Relaxed structures from a DFT study of an adatom of H on free-standing monolayer InSe

They can include metastable forms and reference structures, such as a clean host or a free molecule. Learned potentials proposed many of the starting structures, and made any amorphous part.

A slab (HIn72Se72, charge +1), relaxed in HSE06:
145
Lattice="24.2335 0 0 -12.1167 20.9868 0 0 0 21" pbc="T T F"
Se 0.007 2.363 7.325
Se 20.186 2.362 7.327
Se 8.054 16.301 7.328
Se 12.14 16.3 7.326
Se -10.067 19.812 7.325
Se 6.027 19.812 7.329
Se 4.042 2.334 7.365
Se 8.08 2.332 7.357
Se 12.115 2.332 7.358
Se 16.152 2.333 7.368
Se -2.02 5.836 7.363
Se 2.023 5.838 7.357
Se 6.06 5.831 7.357
Se 10.097 5.83 7.357
Se 14.134 5.831 7.357
Se 18.171 5.838 7.358
Se -4.039 9.33 7.358
Se -0.001 9.33 7.359
Se 4.037 9.328 7.358
Se 8.077 9.325 7.358
Se 12.117 9.325 7.357
Se 16.157 9.328 7.358
Se -6.056 12.824 7.358
Se -2.02 12.825 7.358
Se 2.017 12.824 7.359
Se 6.052 12.818 7.358
Se 10.097 12.821 7.367
Se 14.141 12.818 7.357
Se -8.072 16.319 7.362
Se -4.037 16.321 7.358
Se -0.002 16.321 7.359
Se 4.033 16.319 7.365
Se -6.049 19.82 7.356
Se -2.019 19.819 7.358
Se 2.01 19.82 7.359
Se 10.097 19.821 7.425
In 0.057 0.033 8.532
In 20.138 0.033 8.533
In 10.098 17.423 8.533
In 4.061 0.001 8.607
In 8.086 0.004 8.612
In 12.108 0.004 8.614
In 16.134 0.001 8.61
In -2.02 3.506 8.593
In 2.031 3.515 8.608
In 6.07 3.505 8.613
In 10.097 3.501 8.613
In 14.124 3.505 8.615
In 18.163 3.515 8.609
In -4.045 7.005 8.613
In 0.005 7.005 8.613
In 4.046 7.001 8.613
In 8.08 6.994 8.613
In 12.114 6.994 8.613
In 16.148 7.001 8.613
In -6.058 10.493 8.614
In -2.02 10.496 8.614
In 2.019 10.493 8.615
In 6.057 10.484 8.614
In 10.097 10.479 8.614
In 14.136 10.484 8.613
In -8.072 13.981 8.613
In -4.037 13.99 8.614
In -0.003 13.99 8.615
In 4.033 13.981 8.615
In 8.068 13.971 8.609
In 12.126 13.972 8.608
In -10.09 17.485 8.592
In -6.047 17.489 8.612
In -2.02 17.489 8.615
In 2.008 17.489 8.615
In 6.051 17.485 8.596
In 0.261 0.152 11.316
In 19.932 0.152 11.318
In 10.096 17.186 11.316
In 4.09 0.005 11.412
In 8.091 0.005 11.412
In 12.103 0.005 11.414
In 16.103 0.005 11.415
In -2.02 3.507 11.393
In 2.05 3.54 11.413
In 6.074 3.507 11.413
In 10.097 3.501 11.414
In 14.12 3.507 11.414
In 18.144 3.54 11.414
In -4.043 7.006 11.412
In 0.003 7.006 11.412
In 4.05 7.005 11.413
In 8.081 6.993 11.414
In 12.113 6.993 11.414
In 16.144 7.005 11.413
In -6.058 10.494 11.415
In -2.02 10.497 11.413
In 2.018 10.494 11.415
In 6.056 10.479 11.414
In 10.097 10.474 11.414
In 14.138 10.479 11.413
In 8.056 13.943 11.414
In 12.137 13.943 11.413
In -8.071 13.983 11.412
In -4.036 13.989 11.413
In -0.003 13.989 11.414
In 4.031 13.983 11.414
In -10.091 17.483 11.393
In -6.048 17.487 11.411
In -2.02 17.488 11.415
In 2.008 17.487 11.414
In 6.049 17.484 11.396
Se 10.097 19.819 12.206
Se 4.044 2.335 12.663
Se 8.081 2.332 12.671
Se 12.113 2.332 12.673
Se 16.15 2.336 12.665
Se 0.011 2.36 12.68
Se 20.183 2.361 12.682
Se -2.02 5.821 12.657
Se 2.025 5.846 12.676
Se 6.06 5.832 12.672
Se 10.097 5.829 12.671
Se 14.134 5.832 12.673
Se 18.169 5.847 12.676
Se -4.038 9.329 12.671
Se -0.002 9.328 12.671
Se 4.036 9.328 12.674
Se 8.076 9.324 12.672
Se 12.118 9.324 12.672
Se 16.157 9.329 12.673
Se -6.057 12.826 12.671
Se -2.02 12.825 12.671
Se 2.017 12.826 12.672
Se 6.046 12.811 12.677
Se 10.097 12.818 12.664
Se 14.148 12.812 12.676
Se -8.085 16.327 12.656
Se -4.04 16.321 12.671
Se -0.001 16.321 12.672
Se 4.045 16.327 12.659
Se 8.059 16.299 12.681
Se 12.135 16.299 12.681
Se -10.068 19.816 12.679
Se -6.041 19.817 12.675
Se -2.02 19.818 12.673
Se 2.001 19.817 12.678
Se 6.028 19.817 12.683
H 10.099 19.815 13.675

A slab (HIn72Se72, net moment 1 μB), relaxed in HSE06:
145
Lattice="24.2335 0 0 -12.1167 20.9868 0 0 0 21" pbc="T T F"
Se 8.044 16.288 7.342
Se 6.011 19.81 7.342
Se 10.02 19.776 7.276
Se 8.067 2.331 7.426
Se 12.108 2.333 7.4
Se 16.148 2.336 7.387
Se 0.007 2.35 7.381
Se 20.194 2.354 7.37
Se -2.015 5.833 7.418
Se 2.019 5.815 7.424
Se 6.052 5.821 7.426
Se 10.093 5.827 7.407
Se 14.134 5.832 7.395
Se 18.175 5.836 7.391
Se -4.039 9.329 7.399
Se -0.002 9.319 7.413
Se 4.033 9.315 7.411
Se 8.074 9.319 7.4
Se 12.117 9.324 7.395
Se 16.157 9.328 7.397
Se -6.057 12.825 7.399
Se -2.025 12.822 7.403
Se 2.009 12.815 7.398
Se 6.045 12.807 7.386
Se 10.096 12.817 7.387
Se 14.142 12.822 7.391
Se -8.073 16.326 7.418
Se -4.047 16.325 7.413
Se -0.014 16.319 7.398
Se 4.015 16.31 7.379
Se 12.135 16.312 7.37
Se -10.078 19.818 7.381
Se -6.071 19.828 7.424
Se -2.034 19.822 7.411
Se 1.997 19.819 7.386
Se 4.026 2.325 7.477
In 10.076 17.465 8.545
In 8.046 20.981 8.545
In 16.133 0 8.627
In -2.005 3.489 8.648
In 14.129 3.5 8.647
In 18.17 3.503 8.635
In 16.155 6.997 8.648
In 10.095 10.486 8.647
In 14.137 10.492 8.648
In 4.03 13.98 8.641
In 8.066 13.972 8.627
In 12.119 13.984 8.635
In -10.098 17.506 8.648
In 2.005 17.487 8.641
In 6.043 17.48 8.601
In 12.044 20.945 8.561
In 12.103 0.002 8.653
In 1.998 3.475 8.727
In 6.056 3.497 8.697
In 10.091 3.497 8.664
In -4.039 6.998 8.655
In 0.013 6.988 8.674
In 4.027 6.984 8.675
In 8.074 6.991 8.664
In 12.114 6.994 8.653
In -6.057 10.495 8.653
In -2.021 10.491 8.659
In 2.016 10.486 8.662
In 6.053 10.481 8.653
In -8.076 13.99 8.655
In -4.042 13.992 8.659
In -0.007 13.988 8.654
In -6.059 17.505 8.674
In -2.028 17.49 8.662
In -8.108 20.98 8.727
In -4.055 20.983 8.675
In 0.812 0.469 11.15
In 20.089 0.048 11.338
In 10.086 17.374 11.338
In 16.135 0.005 11.428
In -1.989 3.489 11.45
In 14.135 3.502 11.446
In 18.17 3.51 11.435
In 16.157 6.998 11.447
In 10.1 10.49 11.446
In 14.138 10.493 11.447
In 4.036 13.988 11.44
In 8.072 13.971 11.428
In 12.124 13.981 11.435
In -10.09 17.52 11.45
In 2.015 17.489 11.44
In 6.049 17.484 11.4
In 8.097 -0.001 11.475
In 12.12 0.003 11.451
In 2.043 3.549 11.529
In 6.08 3.51 11.494
In 10.104 3.501 11.463
In -4.036 7.001 11.452
In 0.012 7 11.476
In 4.047 7.013 11.475
In 8.084 7.001 11.463
In 12.119 6.997 11.452
In -6.055 10.495 11.452
In -2.02 10.496 11.457
In 2.02 10.496 11.461
In 6.063 10.495 11.451
In -8.072 13.991 11.452
In -4.037 13.99 11.457
In -0.001 13.991 11.453
In -6.049 17.497 11.476
In -2.017 17.489 11.461
In -8.022 20.981 11.529
Se 10.139 19.845 12.436
Se 8.103 2.332 12.733
Se 12.129 2.332 12.71
Se 16.159 2.329 12.69
Se 20.19 2.314 12.671
Se -2.026 5.828 12.702
Se 10.106 5.835 12.714
Se 14.14 5.83 12.703
Se 18.175 5.828 12.702
Se 6.071 5.851 12.733
Se -4.041 9.329 12.711
Se -0.002 9.34 12.718
Se 8.084 9.338 12.71
Se 12.119 9.331 12.703
Se 16.156 9.328 12.703
Se 4.048 9.351 12.72
Se -6.058 12.823 12.711
Se -2.017 12.827 12.711
Se 2.023 12.834 12.707
Se 6.059 12.833 12.699
Se 10.097 12.83 12.69
Se 14.135 12.826 12.702
Se -8.082 16.319 12.702
Se -4.03 16.315 12.718
Se 0.009 16.322 12.707
Se 4.048 16.328 12.681
Se 8.072 16.323 12.665
Se 12.099 16.328 12.671
Se -1.995 19.818 12.72
Se 2.026 19.818 12.699
Se 6.055 19.816 12.665
Se -0.006 2.396 12.792
Se 4.073 2.352 12.76
Se 2.038 5.895 12.772
Se -10.045 19.784 12.792
Se -5.993 19.804 12.772
H 9.523 19.489 13.724

A slab (HIn72Se72, charge -1), relaxed in r2SCAN+rVV10:
145
Lattice="24.0428 0 0 -12.0214 20.8217 0 0 0 21" pbc="T T F"
Se 0 2.21 6.626
Se 4 2.308 6.611
Se 8.008 2.317 6.595
Se 12.021 2.314 6.592
Se 16.034 2.317 6.594
Se 20.042 2.307 6.609
Se -2.004 5.771 6.604
Se 2.005 5.771 6.605
Se 6.012 5.775 6.594
Se 10.018 5.784 6.592
Se 14.024 5.783 6.591
Se 18.031 5.775 6.592
Se -4.008 9.252 6.583
Se 0 9.251 6.585
Se 4.008 9.252 6.586
Se 8.016 9.253 6.594
Se 12.021 9.254 6.593
Se 16.026 9.253 6.592
Se -6.014 12.726 6.586
Se -2.005 12.724 6.588
Se 2.005 12.723 6.59
Se 6.014 12.725 6.588
Se 10.025 12.727 6.598
Se 14.017 12.727 6.596
Se -8.025 16.2 6.609
Se -4.01 16.196 6.588
Se 0 16.196 6.59
Se 4.01 16.195 6.589
Se 8.025 16.2 6.61
Se 12.021 16.202 6.614
Se -10.107 19.715 6.632
Se -6.021 19.67 6.608
Se -2.005 19.665 6.586
Se 2.006 19.665 6.587
Se 6.021 19.669 6.607
Se 10.111 19.717 6.638
In -1.936 3.419 7.844
In 1.934 3.419 7.846
In -10.028 17.434 7.85
In -8.091 20.787 7.848
In 8.091 20.788 7.848
In 8.005 -0.001 7.865
In 16.038 -0.001 7.864
In 5.99 3.458 7.876
In 10.012 3.467 7.866
In 14.031 3.467 7.865
In 18.052 3.458 7.874
In -4.003 6.932 7.861
In 0 6.931 7.865
In 4.003 6.932 7.863
In 8.009 6.936 7.866
In 12.021 6.94 7.866
In 16.034 6.936 7.864
In -6.007 10.412 7.859
In -2.003 10.405 7.859
In 2.003 10.405 7.861
In 6.007 10.412 7.862
In 10.018 10.417 7.868
In 14.024 10.417 7.866
In -8.019 13.888 7.865
In -4.011 13.884 7.861
In 0 13.88 7.86
In 4.011 13.884 7.863
In 8.019 13.889 7.867
In 12.021 13.904 7.879
In -6.018 17.355 7.87
In -2.008 17.352 7.862
In 2.008 17.352 7.862
In 6.018 17.355 7.871
In 10.028 17.434 7.852
In 0 20.817 7.861
In 0.005 0.006 8.512
In 3.967 0.014 10.637
In 8.013 -0.002 10.645
In 16.029 -0.002 10.645
In 20.074 0.015 10.638
In 1.996 3.427 10.635
In 22.046 3.427 10.634
In 10.014 3.468 10.65
In 14.029 3.468 10.649
In -4.007 6.94 10.641
In 0 6.927 10.648
In 4.006 6.939 10.644
In 12.021 6.94 10.649
In 16.032 6.937 10.648
In -6.007 10.412 10.643
In -2.002 10.405 10.644
In 2.002 10.405 10.646
In 6.007 10.412 10.646
In -8.014 13.881 10.646
In -4.011 13.884 10.646
In 0 13.88 10.644
In 4.01 13.884 10.648
In 8.014 13.881 10.648
In -2.009 17.352 10.647
In 2.008 17.352 10.648
In 10.051 17.375 10.641
In 13.991 17.376 10.639
In 0 20.817 10.645
In 6.002 3.465 10.66
In 18.041 3.465 10.658
In 8.011 6.937 10.65
In 10.018 10.414 10.652
In 14.025 10.414 10.65
In 12.021 13.89 10.663
In -6.022 17.357 10.653
In 6.021 17.357 10.654
Se 4.006 2.313 11.946
Se 8.017 2.312 11.928
Se 12.021 2.311 11.92
Se 16.026 2.313 11.927
Se 20.036 2.314 11.946
Se -2.016 5.779 11.902
Se 2.015 5.779 11.903
Se 6.011 5.786 11.929
Se 10.019 5.783 11.925
Se 14.025 5.783 11.924
Se 18.031 5.786 11.926
Se -4.008 9.256 11.92
Se -0.001 9.252 11.921
Se 4.007 9.256 11.923
Se 8.012 9.253 11.921
Se 12.022 9.252 11.925
Se 16.031 9.253 11.919
Se -6.009 12.72 11.923
Se -2.004 12.723 11.916
Se 2.003 12.723 11.918
Se 6.008 12.72 11.925
Se 10.016 12.72 11.931
Se 14.027 12.72 11.93
Se -8.024 16.185 11.907
Se -4.008 16.194 11.924
Se 0 16.194 11.918
Se 4.007 16.194 11.925
Se 8.023 16.185 11.91
Se -6.008 19.677 11.907
Se -2 19.664 11.923
Se 2 19.664 11.923
Se 6.007 19.677 11.908
Se 12.022 16.193 11.952
Se -0.001 2.567 12.127
Se -9.798 19.537 12.129
Se 9.798 19.538 12.127
In 0 0 12.682
H 0.001 0 14.417

A slab (HIn72Se72, charge -1), relaxed in r2SCAN+rVV10:
145
Lattice="24.0428 0 0 -12.0214 20.8217 0 0 0 21" pbc="T T F"
Se 20.056 2.311 6.845
Se 3.976 16.178 6.847
Se 7.98 16.199 6.798
Se 12.029 16.215 6.843
Se 5.995 19.635 6.796
Se 4.018 2.322 6.882
Se 8.023 2.32 6.877
Se 12.031 2.317 6.863
Se 16.041 2.307 6.859
Se -1.997 5.762 6.89
Se 2.001 5.772 6.887
Se 6.02 5.791 6.877
Se 10.03 5.793 6.871
Se 14.036 5.786 6.878
Se 18.036 5.773 6.885
Se -4.016 9.243 6.881
Se -0.012 9.233 6.887
Se 4.001 9.25 6.866
Se 8.021 9.263 6.864
Se 12.027 9.265 6.878
Se 16.022 9.252 6.891
Se -6.025 12.725 6.881
Se -2.024 12.714 6.877
Se 1.978 12.707 6.861
Se 5.997 12.72 6.853
Se 10.017 12.741 6.859
Se 14.017 12.736 6.885
Se -8.03 16.213 6.889
Se -4.033 16.197 6.887
Se -0.029 16.184 6.862
Se -6.024 19.671 6.886
Se -2.012 19.664 6.865
Se 1.991 19.658 6.853
Se 10.027 19.673 6.913
Se 0.008 2.237 7.032
Se -10.081 19.712 7.032
In 8.012 0.002 8.146
In 12.024 -0.002 8.133
In 18.066 3.436 8.144
In 10.035 3.476 8.143
In 14.049 3.46 8.139
In 4.006 6.941 8.147
In 8.026 6.955 8.143
In 12.035 6.95 8.149
In 1.995 10.4 8.145
In 6.009 10.417 8.133
In 10.019 10.439 8.139
In -0.015 13.874 8.142
In 3.99 13.874 8.125
In 8.002 13.922 8.108
In 12.008 13.93 8.143
In 1.988 17.343 8.125
In 6.002 17.348 8.11
In -2.018 17.352 8.145
In 4.035 20.793 8.107
In 4.012 0.022 8.185
In 22.015 3.45 8.191
In 2.024 3.466 8.186
In 6.019 3.477 8.155
In -0.006 6.918 8.17
In 16.042 6.932 8.162
In 20.042 6.924 8.157
In -2.014 10.4 8.155
In 14.023 10.429 8.162
In 18.028 10.41 8.156
In -4.023 13.88 8.155
In 16.016 13.897 8.157
In 9.988 17.317 8.191
In 13.994 17.342 8.19
In -6.034 17.36 8.17
In 7.966 20.813 8.193
In 11.907 20.757 8.377
In 8.045 0.005 10.93
In 12.041 -0.002 10.916
In 18.127 3.351 10.93
In 6.043 3.492 10.94
In 10.05 3.482 10.926
In 14.065 3.458 10.923
In 16.058 6.914 10.946
In 20.041 6.914 10.942
In 4.025 6.968 10.931
In 8.039 6.967 10.927
In 12.044 6.956 10.934
In -2.018 10.398 10.939
In 1.993 10.399 10.93
In 6.018 10.433 10.916
In 18.025 10.408 10.94
In 10.026 10.455 10.923
In 14.015 10.452 10.946
In -4.027 13.878 10.939
In -0.017 13.873 10.927
In 3.986 13.866 10.909
In 8.01 13.941 10.894
In 16.007 13.902 10.942
In 11.965 14.025 10.928
In 1.978 17.344 10.909
In 5.958 17.325 10.909
In -2.021 17.351 10.93
In 4.053 20.792 10.893
In 4.082 0.041 10.958
In 22.032 3.413 10.974
In 2.073 3.517 10.959
In -0.007 6.912 10.956
In -6.041 17.363 10.956
In 13.97 17.378 10.973
In 9.767 17.766 10.979
In 8.242 20.404 10.981
In 12.015 20.82 11.208
Se 20.093 2.088 12.145
Se 11.851 16.36 12.141
Se 4.064 2.349 12.25
Se 8.05 2.325 12.202
Se 12.048 2.313 12.194
Se 16.056 2.28 12.184
Se 18.057 5.71 12.192
Se -2.012 5.758 12.23
Se 2.039 5.831 12.233
Se 6.037 5.813 12.203
Se 10.037 5.797 12.202
Se 14.037 5.774 12.206
Se -4.02 9.238 12.213
Se -0.011 9.243 12.209
Se 4.018 9.278 12.203
Se 8.025 9.281 12.195
Se 12.017 9.273 12.206
Se 16.018 9.25 12.205
Se -6.032 12.724 12.213
Se -2.02 12.717 12.207
Se 1.984 12.712 12.198
Se 6.009 12.743 12.175
Se 10.001 12.77 12.183
Se 13.972 12.786 12.192
Se -8.043 16.203 12.229
Se -4.024 16.194 12.209
Se -0.023 16.187 12.198
Se 3.954 16.166 12.187
Se 7.955 16.207 12.202
Se 5.986 19.612 12.205
Se -5.953 19.675 12.233
Se -1.979 19.666 12.203
Se 2.016 19.658 12.174
Se 0.081 2.429 12.259
Se -9.878 19.681 12.257
Se 10.465 19.917 13.124
H 11.38 20.422 14.204

A slab (HIn72Se72, charge -1), relaxed in r2SCAN+rVV10:
145
Lattice="24.0428 0 0 -12.0214 20.8217 0 0 0 21" pbc="T T F"
Se 20.054 2.365 6.799
Se -0.019 2.314 6.877
Se 3.993 2.305 6.91
Se 8.008 2.305 6.927
Se 12.023 2.306 6.917
Se 16.039 2.308 6.889
Se -1.998 5.817 6.878
Se 2.004 5.786 6.9
Se 6.009 5.773 6.913
Se 10.016 5.771 6.917
Se 14.025 5.777 6.898
Se 18.031 5.812 6.874
Se 8.016 9.244 6.924
Se 12.021 9.247 6.919
Se -4.006 9.29 6.889
Se 0.011 9.284 6.895
Se 4.014 9.259 6.911
Se 16.026 9.27 6.896
Se 2.024 12.746 6.926
Se 6.028 12.734 6.936
Se 10.018 12.713 6.929
Se 14.017 12.739 6.926
Se -6.02 12.751 6.923
Se -1.998 12.752 6.912
Se -8.033 16.204 6.936
Se -4.01 16.212 6.924
Se 0.01 16.21 6.92
Se 4.034 16.2 6.929
Se 6.012 19.642 6.85
Se -10.04 19.653 6.923
Se -6.024 19.669 6.934
Se -2.003 19.674 6.935
Se 2.015 19.67 6.926
Se 10.003 19.659 6.962
Se 8.09 16.225 7.074
Se 11.956 16.232 7.081
In 18.073 3.472 8.124
In 22.028 3.48 8.147
In -4.004 6.961 8.148
In 19.982 0.074 8.203
In 1.965 3.454 8.166
In 5.988 3.455 8.19
In 10.019 3.456 8.195
In 14.047 3.458 8.173
In 4.002 6.936 8.179
In 8.01 6.925 8.191
In 12.027 6.926 8.184
In 16.032 6.947 8.161
In 0.001 6.958 8.16
In -6.014 10.426 8.175
In -1.998 10.43 8.171
In 2.013 10.425 8.184
In 6.014 10.412 8.195
In 10.019 10.403 8.201
In 14.025 10.417 8.184
In -4.007 13.898 8.192
In 0.011 13.898 8.192
In 4.029 13.899 8.212
In 8.033 13.87 8.238
In 12.008 13.868 8.228
In 16.015 13.899 8.212
In -10.017 17.377 8.249
In -6.025 17.356 8.205
In -1.998 17.358 8.199
In 2.026 17.358 8.196
In 6.021 17.392 8.222
In -8.055 20.813 8.201
In -4.02 20.814 8.209
In 0.016 20.818 8.204
In 4.063 20.809 8.173
In -0.01 0.018 8.272
In 10.016 17.487 8.418
In -2.015 3.528 10.945
In 18.079 3.46 10.91
In 16.041 6.931 10.944
In -4.011 6.97 10.932
In 0.006 6.967 10.943
In 20.49 0.036 10.977
In 1.95 3.433 10.952
In 5.98 3.442 10.974
In 10.02 3.446 10.979
In 14.057 3.444 10.956
In 3.993 6.922 10.963
In 8.007 6.91 10.975
In 12.031 6.91 10.967
In -6.013 10.427 10.96
In -1.997 10.432 10.956
In 2.015 10.429 10.968
In 6.003 10.387 10.979
In 10.02 10.374 10.986
In 14.042 10.383 10.968
In 8.02 13.814 11.013
In 12.036 13.789 10.999
In -4.004 13.901 10.976
In 0.014 13.903 10.976
In 4.037 13.906 10.998
In 16.014 13.9 10.998
In -6.027 17.359 10.99
In -1.993 17.361 10.983
In 2.04 17.364 10.981
In 6.069 17.394 11.006
In 13.995 17.384 11.031
In -8.146 20.8 10.984
In -4.035 20.81 10.994
In 0.047 20.813 10.989
In 4.175 20.802 10.961
In 11.517 20.812 11.068
In 10.04 17.364 11.249
Se 3.967 2.307 12.241
Se 12.043 2.313 12.248
Se 16.079 2.312 12.208
Se 20.052 2.373 12.232
Se -2.006 5.846 12.216
Se 1.984 5.773 12.218
Se 5.996 5.764 12.243
Se 10.021 5.765 12.247
Se 14.046 5.764 12.228
Se 18.045 5.787 12.2
Se 3.995 9.234 12.245
Se 12.037 9.22 12.244
Se 16.047 9.236 12.236
Se -4.004 9.278 12.225
Se 0.006 9.278 12.231
Se -6.006 12.736 12.245
Se -1.995 12.741 12.241
Se 2.016 12.741 12.248
Se -10.216 19.727 12.195
Se -6.071 19.678 12.244
Se 2.094 19.686 12.227
Se 6.253 19.733 12.183
Se 8.002 2.31 12.253
Se -0.055 2.354 12.255
Se 8.007 9.22 12.252
Se 5.997 12.679 12.279
Se 10.025 12.66 12.296
Se 14.056 12.667 12.276
Se 7.971 16.092 12.305
Se 12.092 16.055 12.3
Se -8.017 16.208 12.282
Se -4.003 16.211 12.255
Se 0.02 16.214 12.253
Se 4.039 16.222 12.267
Se -1.991 19.676 12.251
Se 10.168 19.171 13.164
H 10.587 18.171 14.201

A slab (HIn72Se72, charge -1), relaxed in HSE06:
145
Lattice="24.2335 0 0 -12.1167 20.9868 0 0 0 21" pbc="T T F"
Se -0.001 2.263 6.605
Se 4.032 2.329 6.62
Se 8.074 2.335 6.607
Se 12.118 2.332 6.608
Se 16.161 2.335 6.609
Se 20.201 2.329 6.622
Se -2.022 5.826 6.62
Se 2.021 5.826 6.619
Se 6.059 5.825 6.606
Se 10.098 5.83 6.606
Se 14.137 5.83 6.607
Se 18.175 5.825 6.609
Se -4.038 9.328 6.604
Se 0 9.329 6.604
Se 4.038 9.329 6.603
Se 8.078 9.328 6.607
Se 12.117 9.327 6.606
Se 16.156 9.327 6.609
Se -6.057 12.825 6.603
Se -2.019 12.825 6.609
Se 2.02 12.825 6.608
Se 6.058 12.826 6.602
Se 10.102 12.827 6.606
Se 14.132 12.827 6.606
Se -8.082 16.323 6.617
Se -4.037 16.322 6.603
Se 0.001 16.324 6.608
Se 4.038 16.323 6.604
Se 8.082 16.324 6.617
Se 12.117 16.331 6.618
Se -6.06 19.825 6.616
Se -2.018 19.821 6.602
Se 2.02 19.821 6.604
Se 6.061 19.825 6.618
Se -10.16 19.857 6.607
Se 10.16 19.858 6.61
In -1.949 3.451 7.828
In 1.948 3.451 7.827
In -10.103 17.574 7.827
In 10.103 17.573 7.828
In -8.153 20.949 7.826
In 8.153 20.95 7.828
In 8.071 0 7.857
In 16.163 0 7.859
In 6.039 3.487 7.862
In 10.092 3.495 7.858
In 14.142 3.495 7.86
In 18.195 3.487 7.865
In -4.035 6.991 7.86
In 0 6.99 7.86
In 4.035 6.991 7.858
In 8.073 6.992 7.858
In 12.117 6.996 7.858
In 16.162 6.992 7.86
In -6.054 10.496 7.857
In -2.018 10.489 7.859
In 2.018 10.49 7.859
In 6.055 10.496 7.856
In 10.098 10.5 7.857
In 14.136 10.5 7.858
In -8.081 13.997 7.857
In -4.042 13.994 7.858
In 0 13.992 7.859
In 4.042 13.994 7.858
In 8.081 13.998 7.857
In 12.117 14.014 7.861
In -6.064 17.493 7.857
In -2.023 17.49 7.858
In 2.024 17.491 7.859
In 6.064 17.493 7.858
In 0 20.983 7.857
In 0.002 0.003 8.464
In 4 0.013 10.632
In 20.233 0.014 10.634
In 2.012 3.457 10.633
In 22.222 3.457 10.634
In 10.129 17.515 10.633
In 14.104 17.515 10.632
In 8.076 -0.001 10.651
In 16.157 -0.002 10.654
In 6.052 3.495 10.66
In 10.094 3.496 10.656
In 14.14 3.496 10.658
In 18.181 3.495 10.662
In -4.037 6.996 10.655
In 0 6.984 10.658
In 4.037 6.996 10.652
In 8.074 6.993 10.656
In 12.117 6.996 10.656
In 16.159 6.994 10.658
In -6.055 10.496 10.655
In -2.018 10.489 10.658
In 2.018 10.489 10.658
In 6.055 10.496 10.654
In 10.098 10.498 10.655
In 14.136 10.498 10.656
In -8.077 13.993 10.651
In -4.042 13.995 10.658
In 0 13.991 10.657
In 4.042 13.995 10.657
In 8.078 13.993 10.651
In 12.117 13.998 10.659
In -6.068 17.495 10.654
In -2.024 17.49 10.657
In 2.024 17.49 10.658
In 6.068 17.495 10.656
In 0 20.983 10.655
Se 4.039 2.332 11.918
Se 8.08 2.332 11.911
Se 12.116 2.331 11.907
Se 16.153 2.332 11.913
Se 20.195 2.332 11.92
Se -2.03 5.823 11.89
Se 2.031 5.823 11.889
Se 6.06 5.832 11.912
Se 10.098 5.83 11.909
Se 14.135 5.831 11.91
Se 18.173 5.832 11.914
Se -4.04 9.331 11.912
Se 0 9.326 11.912
Se 4.041 9.33 11.911
Se 8.078 9.328 11.905
Se 12.117 9.327 11.908
Se 16.156 9.329 11.907
Se -6.058 12.824 11.911
Se -2.02 12.825 11.908
Se 2.02 12.825 11.908
Se 6.058 12.823 11.91
Se 10.097 12.823 11.911
Se 14.137 12.824 11.911
Se -8.088 16.318 11.887
Se -4.041 16.325 11.91
Se 0 16.324 11.908
Se 4.041 16.324 11.911
Se 8.089 16.317 11.888
Se 12.117 16.322 11.918
Se -6.059 19.833 11.887
Se -2.017 19.821 11.91
Se 2.017 19.821 11.911
Se 6.059 19.832 11.89
Se 0.001 2.576 12.105
Se -9.887 19.699 12.102
Se 9.888 19.699 12.102
In 0 0.001 12.664
H -12.112 20.981 14.398
